Relaxed structures: Fm-3m Al(110) on I4/mcm V5Si3(110)

11 cells of Al(110) on 4 of V5Si3(110), with [3-3-2] along [001]; the film is strained by +0.6% and +0.1% in the plane and +0.0% along its normal. The learned potential PET-MAD placed the film on the substrate, for up to three pairs of terminations. DFT then relaxed up to 6 Å on each side of the interface, with the rest of the substrate held and the rest of the film rigid, and the same atoms of each slab alone.

The interface (Al99Si48V80), relaxed in r2SCAN+rVV10:
227
Lattice="-9.3808 0 0 0 -13.2089 0 0 0 38.4" pbc="T T F"
Si -8.209 -6.608 6.744
Si -5.863 -6.604 6.74
Si -3.519 -6.608 6.744
Si -1.172 -6.604 6.74
Si -8.208 0 6.74
Si -5.864 -0.003 6.744
Si -3.518 0 6.74
Si -1.174 -0.003 6.744
Si -7.038 -9.908 7.728
Si -2.347 -9.908 7.728
Si -4.693 -3.304 7.728
Si -0.002 -3.304 7.728
V -4.69 -11.236 7.77
V 0 -11.236 7.77
V -4.691 -8.58 7.773
V 0 -8.58 7.773
V -7.035 -4.631 7.77
V -2.345 -4.631 7.77
V -7.036 -1.976 7.773
V -2.345 -1.976 7.773
V -7.035 -12.22 8.734
V -2.345 -12.22 8.734
V -7.034 -7.594 8.731
V -2.344 -7.594 8.731
V -4.69 -5.615 8.734
V 0 -5.615 8.734
V -9.379 -0.99 8.731
V -4.689 -0.99 8.731
Si -4.692 -12.1 10.045
Si -0.002 -12.1 10.045
V -8.202 -9.909 10.013
V -5.872 -9.907 10.011
V -3.511 -9.909 10.013
V -1.181 -9.907 10.011
Si -4.69 -7.714 10.046
Si 0 -7.714 10.046
Si -7.037 -5.496 10.045
Si -2.347 -5.496 10.045
V -8.217 -3.303 10.011
V -5.856 -3.304 10.013
V -3.526 -3.303 10.011
V -1.166 -3.304 10.013
Si -7.035 -1.11 10.046
Si -2.345 -1.11 10.046
V -7.036 -12.219 11.367
V -2.345 -12.219 11.367
V -7.035 -7.593 11.366
V -2.345 -7.593 11.366
V -4.691 -5.615 11.367
V 0 -5.615 11.367
V -4.69 -0.989 11.366
V 0.001 -0.989 11.366
Si -7.036 -9.907 12.225
Si -2.345 -9.907 12.225
Si -4.69 -3.302 12.225
Si 0 -3.302 12.225
V -4.69 -11.233 12.341
V 0 -11.233 12.341
V -4.69 -8.58 12.341
V 0 -8.58 12.341
V -7.036 -4.629 12.341
V -2.345 -4.629 12.341
V -7.036 -1.976 12.341
V -2.345 -1.976 12.341
Si -8.208 -6.604 13.334
Si -5.863 -6.604 13.334
Si -3.518 -6.604 13.334
Si -1.173 -6.604 13.334
Si -8.208 0 13.334
Si -5.863 0 13.334
Si -3.518 0 13.334
Si -1.173 0 13.334
V -7.045 -11.24 14.327
V -7.044 -8.589 14.288
V -4.665 -4.634 14.286
V -0.021 -4.625 14.285
V -4.674 -1.969 14.3
V -9.373 -1.95 14.337
V -2.348 -11.242 14.356
Si -4.68 -9.896 14.43
Si -0.024 -9.919 14.434
V -2.348 -8.562 14.369
Si -7.029 -3.295 14.376
Si -2.323 -3.292 14.44
V -4.678 -12.2 15.32
V -4.722 -7.585 15.339
V -0.003 -7.612 15.316
V -7.032 -5.609 15.257
V -2.349 -5.626 15.32
V -7.028 -1 15.302
V -0.035 -12.237 15.361
V -2.308 -0.968 15.359
V -8.2 -3.314 16.526
V -5.825 -3.306 16.501
Si -7.067 -12.136 16.626
V -8.239 -9.941 16.614
V -5.87 -9.936 16.599
V -3.534 -9.89 16.641
V -1.196 -9.887 16.63
Si -7.061 -7.795 16.587
Si -4.602 -5.48 16.612
Si -0.058 -5.509 16.563
V -3.478 -3.298 16.624
V -1.16 -3.279 16.642
Si -4.66 -1.093 16.591
Si -2.355 -12.065 16.73
Si -2.381 -7.698 16.725
Si -9.308 -1.127 16.735
V -6.988 -5.601 17.554
V -4.691 -12.211 17.943
V -2.381 -5.618 18.02
V -6.952 -0.995 17.995
V -2.282 -0.986 17.962
V -0.02 -12.293 18.096
V -9.367 -7.518 18.059
V -4.788 -7.44 18.147
V -9.346 -4.467 18.7
Si -7.014 -3.426 18.663
V -4.691 -2.28 18.667
V -7.035 -11.069 18.781
Si -0.064 -9.969 18.804
Si -4.706 -9.813 18.801
V -7.103 -8.678 18.873
V -4.803 -4.666 18.89
Si -2.313 -3.307 18.921
V -2.469 -11.308 19.123
V -2.257 -8.468 19.089
V -9.164 -2.03 19.11
Al -7.539 -6.274 19.854
Al -1.019 -6.061 20.239
Al -3.756 -0.571 20.153
Al -7.873 -12.858 20.313
Al -3.585 -6.288 20.424
Al -1.14 -0.191 20.35
Al -5.196 -11.644 20.475
Al -6.325 -1.92 20.504
Al -9.131 -8.328 20.615
Al -5.517 -7.971 20.812
Al -8.258 -3.939 20.94
Al -3.371 -9.729 21.109
Al -3.961 -3.349 21.103
Al -0.589 -10.921 21.323
Al -7.24 -10.088 21.375
Al -1.334 -2.841 21.416
Al -5.922 -5.208 21.76
Al -2.925 -12.189 22.02
Al -1.974 -7.714 22.039
Al -8.389 -1.544 22.069
Al -8.696 -6.301 22.304
Al -5.546 -0.227 22.32
Al -5.116 -10.838 23.142
Al -1.725 -5.087 23.073
Al -7.816 -12.189 23.16
Al -5.95 -2.791 23.202
Al -3.341 -1.613 23.174
Al -9.174 -8.886 23.284
Al -6.604 -7.717 23.293
Al -4.118 -6.482 23.26
Al -0.922 -0.259 23.318
Al -2.403 -9.951 23.518
Al -8.538 -3.928 23.517
Al -6.305 -5.196 24.646
Al -3.78 -3.994 24.682
Al -1.281 -2.73 24.701
Al -3.009 -12.384 24.771
Al -0.354 -11.178 24.797
Al -7.168 -9.976 24.786
Al -4.583 -8.728 24.811
Al -2.013 -7.493 24.777
Al -8.039 -1.496 24.766
Al -8.893 -6.361 24.881
Al -5.501 -0.355 24.875
Al -7.613 -12.355 26.199
Al -5.054 -11.154 26.199
Al -2.496 -9.954 26.199
Al -9.319 -8.753 26.199
Al -6.76 -7.552 26.199
Al -4.202 -6.351 26.199
Al -1.643 -5.15 26.199
Al -8.466 -3.95 26.199
Al -5.907 -2.749 26.199
Al -3.349 -1.548 26.199
Al -0.79 -0.347 26.199
Al -2.923 -12.357 27.634
Al -0.364 -11.156 27.634
Al -7.187 -9.955 27.634
Al -4.628 -8.755 27.634
Al -2.07 -7.554 27.634
Al -8.892 -6.353 27.634
Al -6.334 -5.152 27.634
Al -3.776 -3.951 27.634
Al -1.217 -2.75 27.634
Al -8.04 -1.55 27.634
Al -5.481 -0.349 27.634
Al -7.613 -12.358 29.002
Al -5.055 -11.157 29.002
Al -2.496 -9.956 29.002
Al -9.319 -8.755 29.002
Al -6.76 -7.554 29.002
Al -4.202 -6.354 29.002
Al -1.644 -5.153 29.002
Al -8.466 -3.952 29.002
Al -5.908 -2.751 29.002
Al -3.349 -1.55 29.002
Al -0.791 -0.349 29.002
Al -2.929 -12.36 30.468
Al -0.37 -11.159 30.468
Al -7.193 -9.959 30.468
Al -4.635 -8.758 30.468
Al -2.076 -7.557 30.468
Al -8.899 -6.356 30.468
Al -6.34 -5.155 30.468
Al -3.782 -3.955 30.468
Al -1.223 -2.754 30.468
Al -8.046 -1.553 30.468
Al -5.487 -0.352 30.468
Al -7.618 -12.362 31.777
Al -5.06 -11.161 31.777
Al -2.501 -9.96 31.777
Al -9.324 -8.76 31.777
Al -6.765 -7.559 31.777
Al -4.207 -6.358 31.777
Al -1.649 -5.157 31.777
Al -8.471 -3.956 31.777
Al -5.913 -2.756 31.777
Al -3.354 -1.555 31.777
Al -0.796 -0.354 31.777

The strained slab of Fm-3m Al(110) alone (Al99), relaxed in r2SCAN+rVV10:
99
Lattice="-9.3808 0 0 0 -13.2089 0 0 0 25.6" pbc="T T F"
Al -7.612 -12.355 7.143
Al -5.053 -11.154 7.143
Al -2.495 -9.954 7.143
Al -9.317 -8.753 7.143
Al -6.759 -7.552 7.143
Al -4.2 -6.351 7.143
Al -1.642 -5.15 7.143
Al -8.464 -3.95 7.143
Al -5.906 -2.749 7.143
Al -3.348 -1.548 7.143
Al -0.789 -0.347 7.143
Al -2.921 -12.355 8.497
Al -0.363 -11.154 8.497
Al -7.185 -9.953 8.497
Al -4.627 -8.752 8.497
Al -2.068 -7.552 8.497
Al -8.891 -6.351 8.497
Al -6.332 -5.15 8.497
Al -3.774 -3.949 8.497
Al -1.215 -2.748 8.497
Al -8.038 -1.548 8.497
Al -5.479 -0.347 8.497
Al -7.611 -12.355 9.937
Al -5.052 -11.154 9.937
Al -2.494 -9.953 9.937
Al -9.316 -8.752 9.937
Al -6.758 -7.551 9.937
Al -4.2 -6.351 9.937
Al -1.641 -5.15 9.937
Al -8.464 -3.949 9.937
Al -5.905 -2.748 9.937
Al -3.347 -1.547 9.937
Al -0.788 -0.346 9.937
Al -2.92 -12.354 11.357
Al -0.362 -11.153 11.357
Al -7.184 -9.953 11.357
Al -4.626 -8.752 11.357
Al -2.067 -7.551 11.357
Al -8.89 -6.35 11.357
Al -6.332 -5.149 11.357
Al -3.773 -3.949 11.357
Al -1.215 -2.748 11.357
Al -8.037 -1.547 11.357
Al -5.479 -0.346 11.357
Al -7.61 -12.354 12.794
Al -5.052 -11.153 12.794
Al -2.493 -9.952 12.794
Al -9.316 -8.751 12.794
Al -6.757 -7.551 12.794
Al -4.199 -6.35 12.794
Al -1.641 -5.149 12.794
Al -8.463 -3.948 12.794
Al -5.904 -2.747 12.794
Al -3.346 -1.546 12.794
Al -0.788 -0.346 12.794
Al -2.92 -12.355 14.229
Al -0.362 -11.155 14.229
Al -7.184 -9.954 14.229
Al -4.626 -8.753 14.229
Al -2.067 -7.552 14.229
Al -8.89 -6.351 14.229
Al -6.331 -5.151 14.229
Al -3.773 -3.95 14.229
Al -1.214 -2.749 14.229
Al -8.037 -1.548 14.229
Al -5.478 -0.347 14.229
Al -7.611 -12.356 15.596
Al -5.052 -11.155 15.596
Al -2.494 -9.954 15.596
Al -9.316 -8.754 15.596
Al -6.758 -7.553 15.596
Al -4.199 -6.352 15.596
Al -1.641 -5.151 15.596
Al -8.463 -3.95 15.596
Al -5.905 -2.75 15.596
Al -3.346 -1.549 15.596
Al -0.788 -0.348 15.596
Al -2.926 -12.359 17.062
Al -0.368 -11.158 17.062
Al -7.19 -9.957 17.062
Al -4.632 -8.756 17.062
Al -2.073 -7.556 17.062
Al -8.896 -6.355 17.062
Al -6.337 -5.154 17.062
Al -3.779 -3.953 17.062
Al -1.22 -2.752 17.062
Al -8.043 -1.552 17.062
Al -5.484 -0.351 17.062
Al -7.615 -12.361 18.372
Al -5.057 -11.16 18.372
Al -2.499 -9.959 18.372
Al -9.321 -8.758 18.372
Al -6.763 -7.557 18.372
Al -4.204 -6.356 18.372
Al -1.646 -5.156 18.372
Al -8.468 -3.955 18.372
Al -5.91 -2.754 18.372
Al -3.351 -1.553 18.372
Al -0.793 -0.352 18.372

The interface (Al99Si48V80), relaxed in r2SCAN+rVV10:
227
Lattice="-9.3808 0 0 0 -13.2089 0 0 0 38.4" pbc="T T F"
Si -5.86 -6.607 6.606
Si -1.17 -6.607 6.606
Si -8.206 -0.003 6.606
Si -3.515 -0.003 6.606
V -9.378 -11.249 7.503
V -4.688 -11.249 7.503
Si -7.032 -9.909 7.462
Si -2.341 -9.909 7.462
V -9.38 -8.571 7.507
V -4.689 -8.571 7.507
V -7.033 -4.644 7.503
V -2.343 -4.644 7.503
Si -9.377 -3.305 7.462
Si -4.686 -3.305 7.462
V -7.035 -1.967 7.507
V -2.344 -1.967 7.507
V -6.965 -12.222 8.497
V -2.275 -12.222 8.497
V -7.103 -7.593 8.494
V -2.412 -7.593 8.494
V -9.31 -5.617 8.497
V -4.62 -5.617 8.497
V -4.757 -0.988 8.494
V -0.067 -0.988 8.494
V -8.198 -9.891 9.726
V -5.871 -9.924 9.73
V -3.507 -9.891 9.726
V -1.181 -9.924 9.73
V -8.216 -3.32 9.73
V -5.852 -3.287 9.726
V -3.526 -3.32 9.73
V -1.162 -3.287 9.726
Si -9.334 -12.086 9.775
Si -4.643 -12.086 9.775
Si -4.736 -7.728 9.776
Si -0.045 -7.728 9.776
Si -6.988 -5.482 9.775
Si -2.298 -5.482 9.775
Si -7.081 -1.124 9.776
Si -2.391 -1.124 9.776
V -7.023 -12.227 11.088
V -2.332 -12.227 11.088
V -7.048 -7.585 11.087
V -2.357 -7.585 11.087
V -9.368 -5.623 11.088
V -4.677 -5.623 11.088
V -4.702 -0.98 11.087
V -0.012 -0.98 11.087
Si -7.038 -9.906 11.946
Si -2.348 -9.906 11.946
Si -4.693 -3.302 11.946
Si -0.003 -3.302 11.946
V -4.69 -11.233 12.071
V 0 -11.233 12.071
V -4.69 -8.58 12.071
V 0 -8.58 12.071
V -7.036 -4.629 12.071
V -2.345 -4.629 12.071
V -7.036 -1.976 12.071
V -2.345 -1.976 12.071
Si -8.208 -6.604 13.064
Si -5.863 -6.604 13.064
Si -3.518 -6.604 13.064
Si -1.173 -6.604 13.064
Si -8.208 0 13.064
Si -5.863 0 13.064
Si -3.518 0 13.064
Si -1.173 0 13.064
V -2.317 -11.23 14.043
V -7.026 -8.583 14.019
V -4.695 -4.617 13.999
V -0.025 -1.979 14.044
V -7.018 -11.24 14.069
Si -4.66 -9.924 14.149
V -2.313 -8.584 14.059
V -0.03 -4.634 14.064
V -4.704 -1.968 14.062
Si -9.334 -9.896 14.154
Si -7.071 -3.285 14.153
Si -2.366 -3.319 14.159
V -9.342 -12.202 15.046
V -4.677 -7.605 14.975
V -7.064 -5.604 15.004
V -2.374 -1.015 15.041
V -4.682 -12.232 15.066
V -9.314 -7.576 15.067
V -2.409 -5.645 15.067
V -7.048 -0.965 15.071
Si -2.302 -12.123 16.335
V -8.142 -9.887 16.349
V -3.439 -9.907 16.313
V -1.111 -9.928 16.328
Si -6.991 -7.731 16.326
Si -4.748 -5.458 16.272
V -8.269 -3.311 16.331
V -5.926 -3.295 16.349
V -3.58 -3.306 16.329
Si -0.047 -1.105 16.342
Si -6.976 -12.053 16.435
V -5.79 -9.889 16.359
Si -2.154 -7.72 16.393
Si -0.147 -5.501 16.407
V -1.235 -3.302 16.363
Si -4.731 -1.132 16.409
V -4.538 -7.612 17.363
V -7.122 -5.556 17.423
V -7.034 -0.998 17.649
V -9.266 -12.247 17.703
V -4.663 -12.212 17.66
V -2.451 -0.983 17.703
V -9.305 -7.471 17.888
V -2.438 -5.787 17.918
Si -9.356 -9.875 18.484
Si -2.487 -3.386 18.503
V -2.236 -11.197 18.561
Si -4.535 -9.889 18.551
V -4.937 -4.882 18.604
Si -7.139 -3.306 18.568
V -0.116 -2.041 18.577
V -2.216 -8.611 18.679
V -6.537 -8.13 18.699
V -0.131 -4.577 18.686
V -4.745 -2.047 18.735
V -7.024 -11.106 18.786
Si -4.047 -7.111 19.617
Si -1.165 -0.011 19.553
Si -5.855 -13.151 19.681
Si -7.83 -6.171 19.654
Al -3.538 -13.031 19.925
Al -8.161 -0.225 19.903
Al -1.092 -6.649 20.27
Al -8.318 -8.592 20.425
Al -3.272 -4.843 20.532
Al -0.172 -11.203 20.587
Al -2.069 -2.063 20.59
Al -3.01 -10.29 20.832
Al -5.634 -9.354 20.806
Al -5.993 -3.957 20.802
Al -8.598 -2.944 20.831
Al -5.887 -6.703 21.46
Al -5.088 -11.771 21.946
Al -6.425 -1.461 21.861
Al -3.288 -7.778 21.958
Al -8.275 -5.45 22.043
Al -0.844 -9.015 22.131
Al -1.332 -4.253 22.134
Al -2.328 -12.699 22.226
Al -7.516 -10.484 22.228
Al -4.064 -2.844 22.219
Al -9.189 -0.585 22.265
Al -7.88 -7.881 23.353
Al -1.079 -6.639 23.392
Al -3.664 -5.423 23.379
Al -0.3 -11.413 23.546
Al -2.877 -10.26 23.528
Al -5.376 -9.008 23.465
Al -6.152 -4.279 23.483
Al -8.655 -3.021 23.537
Al -1.861 -1.87 23.529
Al -7.063 -12.692 23.627
Al -4.461 -0.612 23.614
Al -4.944 -11.414 24.925
Al -0.658 -9.011 24.913
Al -3.225 -7.812 24.883
Al -5.767 -6.649 24.877
Al -8.306 -5.482 24.908
Al -1.496 -4.269 24.912
Al -6.58 -1.881 24.921
Al -2.365 -12.64 24.988
Al -7.486 -10.203 24.964
Al -4.037 -3.083 24.958
Al -9.167 -0.652 24.996
Al -7.043 -12.65 26.364
Al -0.22 -11.449 26.364
Al -2.779 -10.248 26.364
Al -5.337 -9.047 26.364
Al -7.895 -7.846 26.364
Al -1.073 -6.646 26.364
Al -3.631 -5.445 26.364
Al -6.19 -4.244 26.364
Al -8.748 -3.043 26.364
Al -1.926 -1.843 26.364
Al -4.484 -0.642 26.364
Al -2.352 -12.648 27.799
Al -4.911 -11.447 27.799
Al -7.469 -10.246 27.799
Al -0.647 -9.046 27.799
Al -3.205 -7.845 27.799
Al -5.764 -6.644 27.799
Al -8.322 -5.443 27.799
Al -1.5 -4.242 27.799
Al -4.058 -3.042 27.799
Al -6.616 -1.841 27.799
Al -9.175 -0.64 27.799
Al -7.043 -12.647 29.166
Al -0.221 -11.447 29.166
Al -2.779 -10.246 29.166
Al -5.337 -9.045 29.166
Al -7.896 -7.844 29.166
Al -1.073 -6.643 29.166
Al -3.632 -5.442 29.166
Al -6.19 -4.242 29.166
Al -8.749 -3.041 29.166
Al -1.926 -1.84 29.166
Al -4.485 -0.639 29.166
Al -2.358 -12.645 30.632
Al -4.917 -11.444 30.632
Al -7.475 -10.243 30.632
Al -0.653 -9.042 30.632
Al -3.211 -7.841 30.632
Al -5.77 -6.641 30.632
Al -8.328 -5.44 30.632
Al -1.506 -4.239 30.632
Al -4.064 -3.038 30.632
Al -6.622 -1.837 30.632
Al -9.181 -0.636 30.632
Al -7.048 -12.643 31.942
Al -0.225 -11.442 31.942
Al -2.784 -10.241 31.942
Al -5.342 -9.04 31.942
Al -7.901 -7.84 31.942
Al -1.078 -6.639 31.942
Al -3.637 -5.438 31.942
Al -6.195 -4.237 31.942
Al -8.753 -3.036 31.942
Al -1.931 -1.836 31.942
Al -4.489 -0.635 31.942

The interface (Al99Si48V80), relaxed in r2SCAN+rVV10:
227
Lattice="-9.3808 0 0 0 -13.2089 0 0 0 38.4" pbc="T T F"
Si -7.03 -9.908 6.763
Si -2.34 -9.908 6.763
Si -9.375 -3.304 6.763
Si -4.685 -3.304 6.763
V -9.376 -11.168 6.903
V -4.686 -11.168 6.903
V -9.377 -8.641 6.904
V -4.687 -8.641 6.904
V -7.031 -4.564 6.903
V -2.341 -4.564 6.903
V -7.032 -2.036 6.904
V -2.342 -2.036 6.904
V -7.032 -12.184 7.86
V -2.342 -12.184 7.86
V -7.037 -7.632 7.861
V -2.347 -7.632 7.861
V -9.377 -5.58 7.86
V -4.687 -5.58 7.86
V -4.692 -1.027 7.861
V -0.002 -1.027 7.861
Si -9.379 -12.088 9.109
Si -4.688 -12.088 9.109
V -8.202 -9.907 9.06
V -5.87 -9.908 9.064
V -3.511 -9.907 9.06
V -1.18 -9.908 9.064
Si -4.694 -7.726 9.11
Si -0.003 -7.726 9.11
Si -7.034 -5.483 9.109
Si -2.343 -5.483 9.109
V -8.216 -3.303 9.064
V -5.856 -3.303 9.06
V -3.525 -3.303 9.064
V -1.166 -3.303 9.06
Si -7.039 -1.122 9.11
Si -2.349 -1.122 9.11
V -7.035 -12.225 10.411
V -2.344 -12.225 10.411
V -7.037 -7.586 10.41
V -2.346 -7.586 10.41
V -9.38 -5.62 10.411
V -4.689 -5.62 10.411
V -4.692 -0.982 10.41
V -0.001 -0.982 10.41
Si -7.04 -9.906 11.276
Si -2.349 -9.906 11.276
Si -4.694 -3.301 11.276
Si -0.004 -3.301 11.276
V -4.69 -11.227 11.414
V 0.001 -11.227 11.414
V -4.693 -8.586 11.414
V -0.003 -8.586 11.414
V -7.035 -4.623 11.414
V -2.344 -4.623 11.414
V -7.038 -1.981 11.414
V -2.348 -1.981 11.414
Si -8.208 -6.604 12.387
Si -5.863 -6.604 12.387
Si -3.518 -6.604 12.387
Si -1.173 -6.604 12.387
Si -8.208 0 12.387
Si -5.863 0 12.387
Si -3.518 0 12.387
Si -1.173 0 12.387
V -7.036 -11.233 13.379
V -2.345 -11.233 13.379
V -7.036 -8.58 13.379
V -2.345 -8.58 13.379
V -4.69 -4.629 13.379
V 0 -4.629 13.379
V -4.69 -1.976 13.379
V 0 -1.976 13.379
Si -4.69 -9.907 13.495
Si 0 -9.907 13.495
Si -7.036 -3.302 13.495
Si -2.345 -3.302 13.495
V -9.373 -12.214 14.364
V -4.688 -12.215 14.368
V -9.377 -7.596 14.37
V -4.687 -7.596 14.377
V -7.031 -5.612 14.373
V -2.352 -5.614 14.371
V -7.033 -0.995 14.365
V -2.352 -0.993 14.368
Si -7.015 -12.103 15.687
Si -2.335 -12.088 15.674
V -8.2 -9.92 15.679
V -5.849 -9.917 15.69
V -3.519 -9.914 15.694
V -1.155 -9.914 15.691
Si -7.029 -7.736 15.686
Si -2.33 -7.726 15.69
Si -4.682 -5.473 15.708
Si -0.018 -5.477 15.681
V -8.207 -3.298 15.682
V -5.876 -3.299 15.693
V -3.525 -3.291 15.681
V -1.186 -3.294 15.675
Si -9.374 -1.108 15.668
Si -4.713 -1.11 15.679
V -4.671 -7.606 16.948
V -7.032 -5.612 16.932
V -2.381 -0.972 16.935
V -4.699 -12.251 17.027
V -9.318 -12.228 16.994
V -9.363 -7.578 16.969
V -2.368 -5.625 17.031
V -7.021 -0.967 17.039
Si -9.354 -9.884 17.901
Si -4.692 -9.916 17.935
Si -7.071 -3.327 17.925
Si -2.358 -3.266 17.888
V -0.012 -2.052 17.91
V -7.053 -11.252 17.983
V -2.316 -11.211 17.954
V -7.053 -8.605 17.996
V -2.302 -8.646 17.988
V -0.079 -4.593 17.978
V -4.741 -1.958 17.973
V -4.66 -4.6 18.051
Si -5.87 -6.623 18.831
Si -1.128 -0.069 18.813
Si -8.225 -6.458 18.898
Si -3.499 -13.131 19.013
Si -3.503 -6.78 18.98
Si -1.153 -6.674 18.975
Si -5.853 -13.148 19.138
Si -8.168 -0.309 19.125
Al -8.948 -11.334 19.937
Al -2.118 -4.643 20.099
Al -3.378 -2.254 20.082
Al -6.057 -10.355 20.256
Al -3.266 -9.617 20.285
Al -0.602 -8.775 20.289
Al -8.763 -3.526 20.319
Al -5.976 -2.893 20.262
Al -7.202 -7.699 20.695
Al -4.759 -5.604 20.746
Al -1.889 -0.116 21.058
Al -0.061 -6.097 21.512
Al -2.659 -7.21 21.686
Al -8.595 -1.149 21.686
Al -6.126 -0.025 21.746
Al -3.858 -11.787 21.752
Al -1.172 -10.894 22.033
Al -6.968 -4.839 21.984
Al -1.616 -2.564 21.991
Al -7.995 -9.785 22.068
Al -5.11 -8.45 22.05
Al -4.228 -3.552 22.24
Al -0.61 -8.351 23.217
Al -2.099 -4.962 23.217
Al -6.471 -2.362 23.225
Al -3.887 -1.056 23.177
Al -8.21 -12.139 23.3
Al -5.767 -10.829 23.334
Al -8.982 -3.66 23.316
Al -3.105 -9.611 23.378
Al -7.37 -7.244 23.35
Al -4.74 -6.034 23.403
Al -1.297 -0.073 23.531
Al -3.51 -12.017 24.735
Al -0.071 -6.041 24.734
Al -0.94 -10.821 24.78
Al -7.797 -9.633 24.792
Al -5.23 -8.44 24.816
Al -2.641 -7.231 24.754
Al -6.899 -4.823 24.784
Al -1.81 -2.479 24.77
Al -8.591 -1.285 24.751
Al -6.049 -0.039 24.755
Al -4.366 -3.605 24.851
Al -8.192 -12.04 26.191
Al -5.633 -10.839 26.191
Al -3.075 -9.638 26.191
Al -0.517 -8.437 26.191
Al -7.339 -7.236 26.191
Al -4.781 -6.036 26.191
Al -2.222 -4.835 26.191
Al -9.045 -3.634 26.191
Al -6.486 -2.433 26.191
Al -3.928 -1.232 26.191
Al -1.369 -0.032 26.191
Al -3.502 -12.041 27.626
Al -0.943 -10.841 27.626
Al -7.766 -9.64 27.626
Al -5.207 -8.439 27.626
Al -2.649 -7.238 27.626
Al -0.09 -6.037 27.626
Al -6.913 -4.837 27.626
Al -4.354 -3.636 27.626
Al -1.796 -2.435 27.626
Al -8.618 -1.234 27.626
Al -6.06 -0.033 27.626
Al -8.192 -12.042 28.994
Al -5.634 -10.841 28.994
Al -3.075 -9.64 28.994
Al -0.517 -8.44 28.994
Al -7.339 -7.239 28.994
Al -4.781 -6.038 28.994
Al -2.223 -4.837 28.994
Al -9.045 -3.636 28.994
Al -6.487 -2.436 28.994
Al -3.928 -1.235 28.994
Al -1.37 -0.034 28.994
Al -3.508 -12.045 30.459
Al -0.949 -10.844 30.459
Al -7.772 -9.643 30.459
Al -5.213 -8.442 30.459
Al -2.655 -7.242 30.459
Al -0.097 -6.041 30.459
Al -6.919 -4.84 30.459
Al -4.361 -3.639 30.459
Al -1.802 -2.438 30.459
Al -8.625 -1.238 30.459
Al -6.066 -0.037 30.459
Al -8.197 -12.046 31.769
Al -5.639 -10.846 31.769
Al -3.08 -9.645 31.769
Al -0.522 -8.444 31.769
Al -7.344 -7.243 31.769
Al -4.786 -6.043 31.769
Al -2.227 -4.842 31.769
Al -9.05 -3.641 31.769
Al -6.491 -2.44 31.769
Al -3.933 -1.239 31.769
Al -1.375 -0.038 31.769
